Relaxed structures from a DFT study of these cases:
- HfCl4 adsorbed on a full inhibitor layer of (dimethylamino)trimethylsilane (bound by SiMe3(NMe2) + H* → SiC3H9* + C2H7N; 3.9 per nm²) on amorphous Ta2O5 with 4.7 OH per nm²
- the reaction O-[C3H9Si]* + HfCl4 → O-HfCl3* + [C3H9Si]Cl at a full inhibitor layer of (dimethylamino)trimethylsilane (bound by SiMe3(NMe2) + H* → SiC3H9* + C2H7N; 3.9 per nm²) on amorphous Ta2O5 with 4.7 OH per nm²
- the reaction O-H* + HfCl4 → O-HfCl3* + HCl at a full inhibitor layer of (dimethylamino)trimethylsilane (bound by SiMe3(NMe2) + H* → SiC3H9* + C2H7N; 3.9 per nm²) on amorphous Ta2O5 with 4.7 OH per nm²
- HfCl4 adsorbed on a full inhibitor layer of (dimethylamino)trimethylsilane (bound by SiMe3(NMe2) + H* → SiC3H9* + C2H7N; 3.9 per nm²), less one molecule per cell, on amorphous Ta2O5 with 4.7 OH per nm²
- the reaction O-H* + HfCl4 → O-HfCl3* + HCl at a full inhibitor layer of (dimethylamino)trimethylsilane (bound by SiMe3(NMe2) + H* → SiC3H9* + C2H7N; 3.9 per nm²), less one molecule per cell, on amorphous Ta2O5 with 4.7 OH per nm²
- the reaction O-[C3H9Si]* + HfCl4 → O-HfCl3* + [C3H9Si]Cl at a full inhibitor layer of (dimethylamino)trimethylsilane (bound by SiMe3(NMe2) + H* → SiC3H9* + C2H7N; 3.9 per nm²), less one molecule per cell, on amorphous Ta2O5 with 4.7 OH per nm²

They can include metastable forms and reference structures, such as a clean host or a free molecule. Learned potentials proposed many of the starting structures, and made any amorphous part.

A slab (C15Cl4H52HfO66Si5Ta24), relaxed in r2SCAN+rVV10 with the first 49 atoms held:
167
Lattice="11.1278 0 0 -0.443 11.4116 0 0 0 30" pbc="T T F"
H 3.724 9.519 6
H 2.882 7.387 6.176
O 2.842 9.295 6.318
O 2.924 6.495 6.567
H 0.595 9.244 6.573
H 1.854 0.684 7.546
O 0.745 9.534 7.479
H 6.773 5.905 7.679
O 9.882 7.999 7.74
O 7.698 6.181 7.752
O 4.599 10.291 7.785
O 2.536 0.328 8.125
O 4.84 5.154 8.054
Ta 2.679 9.712 8.248
Ta 3.183 6.081 8.387
O 7.596 0.341 8.471
O 9.711 10.951 8.577
H 5.228 4.593 8.747
O 1.61 5.16 8.701
O 10.525 2.332 8.774
O 10.202 5.142 8.752
Ta 9.133 6.652 8.841
O 3.209 7.957 8.753
Ta 5.841 0.005 9.033
O 1.934 2.64 8.963
Ta 10.502 9.309 9.037
O 4.866 1.625 9.154
Ta 9.224 1.087 9.33
Ta 0.371 3.85 9.551
O 7.918 2.576 9.663
O 1.227 9.525 9.707
Ta 3.028 1.444 9.814
O 8.508 8.423 9.819
O 3.427 10.754 9.916
O -0.254 7.551 10.129
O 3.652 5.793 10.381
O 8.093 5.995 10.474
O 5.946 4.169 10.618
O 5.814 10.594 10.649
Ta 7.89 4.029 10.814
O 9.86 3.814 10.904
O 9.649 0.663 11.041
O 5.704 8.032 10.97
O 10.435 9.963 11.014
O 1.763 1.004 11.234
O 3.557 2.826 11.165
O 1.224 3.877 11.188
Ta 7.494 7.897 11.373
O 2.809 8.551 11.393
Ta 4.319 4.604 11.545
Ta 0.81 8.417 11.554
Ta 4.373 9.525 11.615
Ta -0.187 11.401 12.201
O 1.236 6.771 12.427
O 7.713 9.42 12.437
O 3.79 11.239 12.518
O -0.048 2.024 12.589
O 7.997 3.481 12.581
Ta 1.944 2.74 12.72
O 10.206 8.1 12.734
O 0.993 9.978 12.727
O 2.898 4.641 12.928
O 5.357 5.499 12.895
Ta 10.011 3.578 13.004
O 9.911 5.426 12.967
O 7.66 6.821 12.996
O 4.816 9.038 13.366
O 3.605 2.363 13.684
O 9.733 11.105 13.68
O 1.697 0.894 13.76
O 0.763 3.935 13.813
Ta 3.57 0.467 14.097
Ta 1.745 5.841 14.06
Ta 9.632 6.99 14.07
Ta 8.226 10.149 14.137
O 6.795 11.353 14.217
Ta 6.455 5.959 14.326
O 2.913 7.307 14.396
O 9.388 3.271 14.803
O 0.115 6.58 14.942
O 8.584 8.439 14.917
O 2.956 10.172 15.03
O 8.288 5.716 15.166
Ta 4.014 8.603 15.173
O 6.268 4.278 15.275
O 5.546 7.197 15.266
H 0.036 9.975 15.3
O 5.007 0.803 15.452
O 2.404 5.058 15.674
H 2.004 1.964 16.03
Ta 7.979 3.84 15.95
Ta 6.686 0.313 16.079
O 5.622 9.711 16.057
H 10.783 1.471 16.172
O 8.199 10.76 16.159
O 7.455 2.053 16.292
C -0.194 9.735 16.339
H 3.697 2.367 16.443
H 10.73 8.667 16.416
H 10.969 3.903 16.686
H 6.094 9.155 16.692
C 2.66 2.421 16.776
H 0.724 9.919 16.9
O 3.502 8.235 16.979
Si 2.206 4.2 17.056
Si 9.585 10.759 17.112
C 10.578 1.115 17.185
H 7.92 7.514 17.151
C 0.41 4.369 17.496
H 0.125 5.42 17.536
H 9.824 1.766 17.627
H 6.29 6.962 17.584
H 2.574 1.844 17.699
O 8.214 4.469 17.708
H 0.364 1.22 17.771
H 4.396 4.82 17.92
H 2.043 10.911 17.913
O 6.583 0.134 18.003
C 7.289 7.174 17.976
H 0.874 7.643 18.005
H 3.774 11.031 18.188
C 3.377 4.921 18.304
H 0.127 3.886 18.432
H 3.18 5.982 18.418
Si 3.045 8.7 18.495
C 2.86 10.552 18.541
H 5.338 2.864 18.65
H 7.199 7.986 18.701
Si 7.975 5.679 18.848
H 9.361 8.947 18.776
C 9.232 10.031 18.796
C 1.416 7.887 18.921
H 8.403 2.563 19.135
H 10.293 6.574 19.086
H 8.224 10.246 19.15
H 4.229 1.656 19.287
H 3.325 4.44 19.284
Si 6.567 0.891 19.473
C 5.191 2.14 19.454
H 1.538 6.967 19.494
H 0.789 8.563 19.509
H 5.285 8.734 19.541
H 9.939 10.429 19.529
H 4.577 7.119 19.648
H 2.666 10.891 19.564
H 5.771 4.912 19.739
C 9.568 6.066 19.718
C 4.359 8.185 19.714
H 9.032 1.042 19.794
C 8.196 1.743 19.823
C 6.761 5.123 20.141
H 10.039 5.162 20.11
H 5.134 2.691 20.395
Cl 0.999 1.927 20.491
H 9.349 6.721 20.567
H 7.111 4.242 20.68
H 4.036 8.398 20.737
H 8.134 2.161 20.833
H 4.836 10.664 20.833
H 6.657 5.935 20.866
H 6.559 10.282 20.891
C 5.835 11.099 20.867
H 6.372 0.231 21.812
Hf 10.996 1.791 22.494
Cl 9.313 11.265 22.616
Cl 9.687 3.655 22.848
Cl 1.452 1.719 24.157

A slab (C15Cl4H52HfO66Si5Ta24), relaxed in r2SCAN+rVV10 with the first 49 atoms held:
167
Lattice="11.1278 0 0 -0.443 11.4116 0 0 0 30" pbc="T T F"
H 3.724 9.519 6
H 2.882 7.387 6.176
O 2.842 9.295 6.318
O 2.924 6.495 6.567
H 0.595 9.244 6.573
H 1.854 0.684 7.546
O 0.745 9.534 7.479
H 6.773 5.905 7.679
O 9.882 7.999 7.74
O 7.698 6.181 7.752
O 4.599 10.291 7.785
O 2.536 0.328 8.125
O 4.84 5.154 8.054
Ta 2.679 9.712 8.248
Ta 3.183 6.081 8.387
O 7.596 0.341 8.471
O 9.711 10.951 8.577
H 5.228 4.593 8.747
O 1.61 5.16 8.701
O 10.525 2.332 8.774
O 10.202 5.142 8.752
Ta 9.133 6.652 8.841
O 3.209 7.957 8.753
Ta 5.841 0.005 9.033
O 1.934 2.64 8.963
Ta 10.502 9.309 9.037
O 4.866 1.625 9.154
Ta 9.224 1.087 9.33
Ta 0.371 3.85 9.551
O 7.918 2.576 9.663
O 1.227 9.525 9.707
Ta 3.028 1.444 9.814
O 8.508 8.423 9.819
O 3.427 10.754 9.916
O -0.254 7.551 10.129
O 3.652 5.793 10.381
O 8.093 5.995 10.474
O 5.946 4.169 10.618
O 5.814 10.594 10.649
Ta 7.89 4.029 10.814
O 9.86 3.814 10.904
O 9.649 0.663 11.041
O 5.704 8.032 10.97
O 10.435 9.963 11.014
O 1.763 1.004 11.234
O 3.557 2.826 11.165
O 1.224 3.877 11.188
Ta 7.494 7.897 11.373
O 2.809 8.551 11.393
Ta 4.319 4.604 11.545
Ta 0.81 8.417 11.554
Ta 4.373 9.524 11.616
Ta -0.188 11.401 12.2
O 1.239 6.771 12.425
O 7.712 9.417 12.441
O 3.787 11.235 12.521
O -0.048 2.024 12.588
O 7.996 3.484 12.583
Ta 1.943 2.738 12.719
O 10.209 8.099 12.735
O 0.992 9.977 12.728
O 2.899 4.638 12.927
O 5.357 5.499 12.893
Ta 10.011 3.579 13.005
O 9.913 5.426 12.97
O 7.664 6.821 12.997
O 4.815 9.034 13.367
O 3.601 2.358 13.687
O 9.725 11.109 13.674
O 1.693 0.89 13.76
O 0.761 3.935 13.809
Ta 3.565 0.461 14.1
Ta 1.743 5.839 14.058
Ta 9.633 6.992 14.072
Ta 8.223 10.151 14.141
O 6.789 11.349 14.221
Ta 6.458 5.957 14.323
O 2.912 7.302 14.407
O 9.392 3.275 14.808
O 0.117 6.582 14.945
O 8.594 8.443 14.924
O 2.96 10.166 15.038
O 8.29 5.717 15.167
Ta 4.02 8.598 15.176
O 6.267 4.28 15.277
O 5.554 7.199 15.261
H 0.08 10.14 15.303
O 5.005 0.801 15.45
O 2.401 5.031 15.657
Ta 7.979 3.841 15.951
Ta 6.683 0.315 16.085
H 1.959 1.919 16.071
O 5.626 9.711 16.062
H 10.75 1.536 16.237
O 8.201 10.775 16.159
O 7.451 2.056 16.289
H 10.78 8.755 16.319
C -0.167 9.83 16.319
H 3.673 2.308 16.41
H 6.086 9.157 16.707
C 2.651 2.385 16.779
H -0.127 3.944 16.77
H 0.732 9.996 16.914
Si 2.253 4.18 17.046
O 3.535 8.212 16.988
H 7.848 7.507 17.146
Si 9.583 10.79 17.118
C 10.539 1.155 17.24
C 0.48 4.386 17.566
H 0.215 5.44 17.634
H 6.228 6.948 17.611
H 2.594 1.835 17.721
H 9.772 1.785 17.688
O 8.214 4.471 17.709
H 0.319 1.261 17.837
H 4.512 4.662 17.787
H 2.173 10.897 17.819
O 6.577 0.144 18.008
C 7.233 7.165 17.983
H 0.765 7.819 17.953
C 3.524 4.886 18.201
H 3.429 5.968 18.223
H 3.847 10.955 18.33
H 0.219 3.886 18.5
Si 3.027 8.652 18.495
C 2.878 10.506 18.553
H 5.245 2.774 18.722
H 7.155 7.978 18.709
H 9.35 8.925 18.719
Si 7.947 5.678 18.847
C 1.39 7.833 18.848
C 9.238 10.009 18.778
H 10.26 6.596 19.068
H 8.235 10.227 19.145
H 8.373 2.552 19.186
H 3.476 4.495 19.219
H 1.521 6.803 19.182
Si 6.57 0.85 19.506
H 4.201 1.566 19.464
H 9.958 10.373 19.518
H 2.56 10.843 19.544
C 5.165 2.069 19.551
H 0.847 8.369 19.632
H 5.229 8.588 19.639
H 5.772 4.847 19.735
C 9.539 6.09 19.706
H 9.036 1.046 19.839
H 4.417 7.026 19.778
C 4.262 8.105 19.783
C 8.181 1.722 19.868
C 6.75 5.098 20.143
H 10.013 5.188 20.098
H 5.168 2.644 20.48
Cl 1.167 1.846 20.581
H 9.325 6.747 20.555
H 7.128 4.237 20.696
H 3.902 8.383 20.778
H 6.589 10.18 20.831
H 4.869 10.576 20.835
H 8.125 2.13 20.882
H 6.609 5.917 20.855
C 5.871 11.002 20.858
Cl 2.01 5.346 21.706
H 6.437 0.096 21.821
Hf 1.015 3.362 22.308
Cl 9.93 3.727 22.831
Cl 2.095 2.509 24.15

A slab (C15Cl4H52HfO66Si5Ta24), relaxed in r2SCAN+rVV10 with the first 49 atoms held:
167
Lattice="11.1278 0 0 -0.443 11.4116 0 0 0 30" pbc="T T F"
H 3.724 9.519 6
H 2.882 7.387 6.176
O 2.842 9.295 6.318
O 2.924 6.495 6.567
H 0.595 9.244 6.573
H 1.854 0.684 7.546
O 0.745 9.534 7.479
H 6.773 5.905 7.679
O 9.882 7.999 7.74
O 7.698 6.181 7.752
O 4.599 10.291 7.785
O 2.536 0.328 8.125
O 4.84 5.154 8.054
Ta 2.679 9.712 8.248
Ta 3.183 6.081 8.387
O 7.596 0.341 8.471
O 9.711 10.951 8.577
H 5.228 4.593 8.747
O 1.61 5.16 8.701
O 10.525 2.332 8.774
O 10.202 5.142 8.752
Ta 9.133 6.652 8.841
O 3.209 7.957 8.753
Ta 5.841 0.005 9.033
O 1.934 2.64 8.963
Ta 10.502 9.309 9.037
O 4.866 1.625 9.154
Ta 9.224 1.087 9.33
Ta 0.371 3.85 9.551
O 7.918 2.576 9.663
O 1.227 9.525 9.707
Ta 3.028 1.444 9.814
O 8.508 8.423 9.819
O 3.427 10.754 9.916
O -0.254 7.551 10.129
O 3.652 5.793 10.381
O 8.093 5.995 10.474
O 5.946 4.169 10.618
O 5.814 10.594 10.649
Ta 7.89 4.029 10.814
O 9.86 3.814 10.904
O 9.649 0.663 11.041
O 5.704 8.032 10.97
O 10.435 9.963 11.014
O 1.763 1.004 11.234
O 3.557 2.826 11.165
O 1.224 3.877 11.188
Ta 7.494 7.897 11.373
O 2.809 8.551 11.393
Ta 4.32 4.605 11.545
Ta 0.81 8.419 11.553
Ta 4.372 9.524 11.618
Ta -0.187 11.402 12.199
O 1.24 6.77 12.421
O 7.714 9.418 12.44
O 3.792 11.24 12.521
O -0.047 2.023 12.589
O 7.996 3.479 12.58
Ta 1.944 2.74 12.719
O 10.211 8.099 12.737
O 0.993 9.978 12.727
O 2.895 4.642 12.919
O 5.353 5.499 12.898
Ta 10.012 3.579 13.001
O 9.907 5.427 12.964
O 7.657 6.824 13
O 4.806 9.034 13.371
O 3.604 2.367 13.69
O 9.73 11.109 13.675
O 1.699 0.893 13.759
O 0.758 3.938 13.806
Ta 3.572 0.47 14.099
Ta 1.745 5.841 14.053
Ta 9.632 6.988 14.071
Ta 8.228 10.149 14.14
O 6.797 11.348 14.225
Ta 6.45 5.962 14.331
O 2.897 7.315 14.416
O 9.39 3.271 14.802
O 0.116 6.569 14.942
O 8.594 8.44 14.924
O 2.959 10.179 15.037
O 8.286 5.717 15.166
Ta 4.009 8.607 15.185
O 6.265 4.282 15.281
O 5.539 7.195 15.277
H 0.06 10.05 15.261
O 5.015 0.801 15.452
O 2.432 5.017 15.631
Ta 7.981 3.839 15.946
Ta 6.69 0.311 16.089
H 1.99 1.921 16.076
O 5.627 9.707 16.063
H 10.781 1.513 16.182
O 8.211 10.766 16.163
O 7.454 2.053 16.289
C -0.153 9.794 16.3
H 3.698 2.301 16.447
H -0.328 8.72 16.363
H -0.095 3.936 16.75
H 6.104 9.147 16.69
C 2.669 2.387 16.796
H 0.77 9.994 16.848
Si 2.277 4.188 17.033
O 3.495 8.252 16.995
Si 9.611 10.781 17.098
C 10.569 1.147 17.191
H 7.974 7.499 17.168
C 0.502 4.422 17.527
H 0.243 5.481 17.519
H 9.795 1.78 17.624
H 6.339 6.959 17.59
H 2.59 1.84 17.739
O 8.249 4.456 17.702
H 0.345 1.268 17.789
H 4.538 4.628 17.783
O 6.574 0.14 18.012
C 7.337 7.161 17.989
H 3.496 5.994 18.128
H 0.742 7.874 18.143
C 3.554 4.909 18.171
H 1.945 10.874 18.166
H 3.698 11.022 18.232
H 0.218 3.988 18.485
Si 3.052 8.658 18.533
H 7.25 7.972 18.716
H 9.425 8.938 18.735
C 2.84 10.506 18.668
H 5.252 2.768 18.772
C 9.291 10.021 18.775
Si 7.999 5.652 18.855
C 1.453 7.804 18.968
H 8.383 2.556 19.146
H 10.346 6.464 19.144
H 8.287 10.225 19.146
H 3.477 4.581 19.209
H 1.603 6.749 19.201
Si 6.602 0.839 19.512
H 4.229 1.536 19.504
H 10.009 10.412 19.503
C 5.187 2.05 19.591
H 4.584 7.046 19.648
H 5.31 8.652 19.555
H 5.781 4.869 19.69
C 4.379 8.113 19.727
H 2.768 10.792 19.722
H 9.07 1.054 19.777
C 8.214 1.726 19.833
C 9.578 6.008 19.764
H 0.998 8.274 19.845
C 6.759 5.085 20.117
H 9.997 5.099 20.204
Cl 1.185 2.004 20.467
H 5.204 2.614 20.527
H 9.355 6.701 20.581
H 7.1 4.204 20.662
H 8.186 2.131 20.849
H 6.627 5.894 20.843
H 4.063 8.316 20.754
H 6.685 10.172 20.806
H 4.962 10.548 20.888
C 5.96 10.986 20.868
H 6.561 0.077 21.827
Cl 3.246 4.774 22.045
Hf 2.25 2.726 22.376
Cl 3.798 1.157 23.043
Cl 0.663 2.949 24.026

A slab (C15H52O66Si5Ta24), relaxed in r2SCAN+rVV10 with the first 49 atoms held:
162
Lattice="11.1278 0 0 -0.443 11.4116 0 0 0 30" pbc="T T F"
H 3.724 9.519 6
H 2.882 7.387 6.176
O 2.842 9.295 6.318
O 2.924 6.495 6.567
H 0.595 9.244 6.573
H 1.854 0.684 7.546
O 0.745 9.534 7.479
H 6.773 5.905 7.679
O 9.882 7.999 7.74
O 7.698 6.181 7.752
O 4.599 10.291 7.785
O 2.536 0.328 8.125
O 4.84 5.154 8.054
Ta 2.679 9.712 8.248
Ta 3.183 6.081 8.387
O 7.596 0.341 8.471
O 9.711 10.951 8.577
H 5.228 4.593 8.747
O 1.61 5.16 8.701
O 10.525 2.332 8.774
O 10.202 5.142 8.752
Ta 9.133 6.652 8.841
O 3.209 7.957 8.753
Ta 5.841 0.005 9.033
O 1.934 2.64 8.963
Ta 10.502 9.309 9.037
O 4.866 1.625 9.154
Ta 9.224 1.087 9.33
Ta 0.371 3.85 9.551
O 7.918 2.576 9.663
O 1.227 9.525 9.707
Ta 3.028 1.444 9.814
O 8.508 8.423 9.819
O 3.427 10.754 9.916
O -0.254 7.551 10.129
O 3.652 5.793 10.381
O 8.093 5.995 10.474
O 5.946 4.169 10.618
O 5.814 10.594 10.649
Ta 7.89 4.029 10.814
O 9.86 3.814 10.904
O 9.649 0.663 11.041
O 5.704 8.032 10.97
O 10.435 9.963 11.014
O 1.763 1.004 11.234
O 3.557 2.826 11.165
O 1.224 3.877 11.188
Ta 7.494 7.897 11.373
O 2.809 8.551 11.393
Ta 4.319 4.612 11.556
Ta 0.809 8.416 11.555
Ta 4.378 9.512 11.616
Ta -0.194 11.397 12.206
O 7.71 9.424 12.431
O 1.24 6.787 12.455
O 3.787 11.214 12.515
O -0.039 2.018 12.57
O 8.003 3.49 12.583
Ta 1.955 2.723 12.712
O 10.182 8.097 12.706
O 0.989 9.972 12.731
O 5.347 5.523 12.902
Ta 10.034 3.582 12.971
O 2.907 4.623 12.958
O 9.924 5.428 12.977
O 7.652 6.822 12.998
O 4.821 9.007 13.367
O 3.605 2.322 13.673
O 9.725 11.108 13.687
O 1.674 0.881 13.766
O 0.765 3.924 13.796
Ta 3.538 0.422 14.088
Ta 1.71 5.818 14.082
Ta 9.611 7.009 14.057
Ta 8.203 10.167 14.131
O 6.75 11.337 14.205
Ta 6.45 5.96 14.346
O 2.976 7.201 14.426
O 9.425 3.214 14.768
O 0.102 6.644 14.923
O 8.565 8.457 14.916
O 2.931 10.111 14.992
O 8.294 5.692 15.15
Ta 4.016 8.564 15.17
O 6.26 4.289 15.276
O 5.586 7.198 15.342
O 4.946 0.752 15.458
H 0.132 10.263 15.599
O 2.171 5.059 15.766
Ta 8.011 3.786 15.871
Ta 6.637 0.298 16.081
H 1.944 2.112 16.09
O 5.598 9.701 16.079
O 7.408 2.033 16.194
O 8.149 10.792 16.153
H 3.694 2.349 16.336
H 10.799 1.482 16.444
H 10.694 8.767 16.361
C -0.248 9.826 16.526
H 6.14 9.109 16.613
C 2.71 2.469 16.786
O 3.482 8.264 16.978
H 8.966 7.361 17.127
Si 2.408 4.258 17.173
H 10.424 6.377 17.222
Si 9.444 10.773 17.225
H 0.556 9.892 17.261
C 10.457 1.12 17.419
H 4.778 4.838 17.456
H 2.234 10.93 17.511
O 8.453 4.248 17.626
H 2.662 1.848 17.681
H 9.676 1.788 17.773
H 0.025 3.952 17.757
C 9.615 6.809 17.811
H 3.719 6.164 17.889
O 6.54 0.234 18.012
C 3.855 5.087 17.984
H 0.173 1.188 18.112
H 6.439 6.571 18.193
H 0.989 7.636 18.205
C 0.909 4.337 18.271
H 3.789 11.188 18.268
C 2.837 10.67 18.38
H 5.533 3.046 18.469
H 10.048 7.522 18.509
Si 3.109 8.83 18.484
H 0.694 5.338 18.637
H 8.408 9.006 18.591
Si 8.63 5.526 18.702
C 8.842 9.983 18.805
H 3.974 4.83 19.037
H 1.085 3.694 19.14
C 6.948 6.194 19.084
C 1.578 7.942 19.067
H 4.267 2.085 19.225
C 5.297 2.427 19.336
H 8.456 2.538 19.253
H 8.077 10.577 19.297
H 2.336 11.056 19.274
H 5.434 8.885 19.374
Si 6.504 1.025 19.471
H 6.3 5.445 19.543
H 9.664 9.833 19.511
H 1.836 7.046 19.636
H 4.636 7.336 19.686
C 4.49 8.415 19.656
H 0.951 8.575 19.701
H 7.042 7.025 19.788
C 8.143 1.769 19.956
H 8.961 1.06 20.078
H 5.347 3.065 20.223
H 10.128 4.142 20.154
C 9.41 4.947 20.293
H 4.243 8.745 20.668
H 9.939 5.789 20.751
H 4.517 10.969 20.762
H 7.988 2.256 20.924
C 5.541 11.323 20.872
H 8.649 4.609 20.997
H 6.19 10.455 21.003
H 6.036 0.502 21.791

A slab (C15Cl3H51HfO66Si5Ta24), relaxed in r2SCAN+rVV10 with the first 49 atoms held:
165
Lattice="11.1278 0 0 -0.443 11.4116 0 0 0 30" pbc="T T F"
H 3.724 9.519 6
H 2.882 7.387 6.176
O 2.842 9.295 6.318
O 2.924 6.495 6.567
H 0.595 9.244 6.573
H 1.854 0.684 7.546
O 0.745 9.534 7.479
H 6.773 5.905 7.679
O 9.882 7.999 7.74
O 7.698 6.181 7.752
O 4.599 10.291 7.785
O 2.536 0.328 8.125
O 4.84 5.154 8.054
Ta 2.679 9.712 8.248
Ta 3.183 6.081 8.387
O 7.596 0.341 8.471
O 9.711 10.951 8.577
H 5.228 4.593 8.747
O 1.61 5.16 8.701
O 10.525 2.332 8.774
O 10.202 5.142 8.752
Ta 9.133 6.652 8.841
O 3.209 7.957 8.753
Ta 5.841 0.005 9.033
O 1.934 2.64 8.963
Ta 10.502 9.309 9.037
O 4.866 1.625 9.154
Ta 9.224 1.087 9.33
Ta 0.371 3.85 9.551
O 7.918 2.576 9.663
O 1.227 9.525 9.707
Ta 3.028 1.444 9.814
O 8.508 8.423 9.819
O 3.427 10.754 9.916
O -0.254 7.551 10.129
O 3.652 5.793 10.381
O 8.093 5.995 10.474
O 5.946 4.169 10.618
O 5.814 10.594 10.649
Ta 7.89 4.029 10.814
O 9.86 3.814 10.904
O 9.649 0.663 11.041
O 5.704 8.032 10.97
O 10.435 9.963 11.014
O 1.763 1.004 11.234
O 3.557 2.826 11.165
O 1.224 3.877 11.188
Ta 7.494 7.897 11.373
O 2.809 8.551 11.393
Ta 4.322 4.596 11.546
Ta 0.802 8.404 11.573
Ta 4.36 9.539 11.564
Ta -0.21 11.393 12.22
O 1.278 6.794 12.481
O 7.73 9.372 12.516
O 3.794 11.236 12.463
O -0.062 2.016 12.584
O 7.98 3.46 12.567
Ta 1.931 2.74 12.705
O 0.995 9.981 12.721
O 10.238 8.067 12.775
O 2.902 4.638 12.944
O 5.387 5.431 12.91
O 9.888 5.405 12.939
Ta 9.994 3.566 13.005
O 7.678 6.797 13.005
O 4.85 9.066 13.327
O 3.61 2.356 13.612
O 1.682 0.893 13.738
O 9.694 11.068 13.693
O 0.765 3.923 13.824
Ta 3.553 0.465 14.036
Ta 1.787 5.819 14.105
Ta 9.623 6.942 14.089
Ta 8.213 10.109 14.246
Ta 6.486 5.904 14.343
O 6.652 11.169 14.309
O 2.944 7.328 14.452
O 9.302 3.197 14.765
O 0.09 6.398 14.912
O 3.006 10.172 14.942
O 8.637 8.427 14.993
H 1.077 8.611 15.066
Ta 4.129 8.633 15.075
O 8.304 5.65 15.183
O 5.604 7.244 15.157
O 4.964 0.839 15.377
O 6.249 4.275 15.365
H 0.467 0.326 15.675
H 10.507 1.68 15.756
O 2.439 5.16 15.774
H 2.289 2.018 15.853
H 0.325 9.948 15.876
Ta 7.962 3.753 16.001
C 0.671 8.929 16.017
Ta 6.539 0.238 16.121
H 3.891 2.746 16.11
H -0.043 3.743 16.157
O 5.527 9.684 16.244
O 7.366 1.963 16.328
H -0.188 8.315 16.267
O 8.105 10.867 16.269
C 10.991 0.914 16.358
C 2.93 2.531 16.574
O 3.444 8.456 17.005
H 0.53 1.418 17.056
C 0.314 4.052 17.137
Si 2.16 4.147 17.051
H -0.095 5.041 17.338
Si 9.297 11.398 17.349
H 3.091 1.868 17.421
Si 1.873 8.912 17.445
H 1.457 11.333 17.383
O 8.428 4.252 17.728
H 5.336 2.969 17.849
H 9.992 6.767 17.779
H -0.064 3.358 17.883
H 9.854 9.03 17.851
H 3.102 11.029 17.859
H 8.301 7.221 18.012
C 2.077 10.681 17.992
Cl 5.72 6.796 18.058
O 5.384 11.404 18.1
Hf 5.201 9.119 18.216
H 0.933 6.815 18.282
C 10.014 9.996 18.311
H 9.004 2.177 18.358
H -0.051 10.171 18.424
H 3.941 5.013 18.532
C 9.175 6.797 18.502
C 9.091 1.137 18.65
H 6.882 2.972 18.704
C 2.916 4.669 18.662
C 5.824 2.767 18.804
C 1.327 7.715 18.754
H 8.136 0.792 19.032
H 1.819 10.83 19.036
Si 8.812 5.113 19.147
H 2.364 5.453 19.172
H 2.933 3.796 19.32
H 9.462 7.464 19.313
H 9.584 9.968 19.308
Si 5.497 1.057 19.421
H 2.984 1.478 19.416
H 2.157 7.439 19.396
H 0.54 8.135 19.38
H 9.8 1.071 19.483
H 5.415 3.467 19.531
Cl 7.184 9.346 19.491
H 0.117 4.684 19.682
H 6.466 5.349 20.045
C 3.757 1.151 20.106
C 10.271 4.402 20.076
H 10.232 3.315 20.16
Cl 3.883 9.18 20.195
C 7.45 5.074 20.412
H 3.428 0.246 20.611
H 7.549 0.557 20.871
H 3.858 1.932 20.869
H 7.398 4.102 20.907
C 6.472 0.658 20.963
H 10.199 4.8 21.094
H 7.735 5.811 21.171
H 5.646 11.157 21.421
H 6.268 1.484 21.653
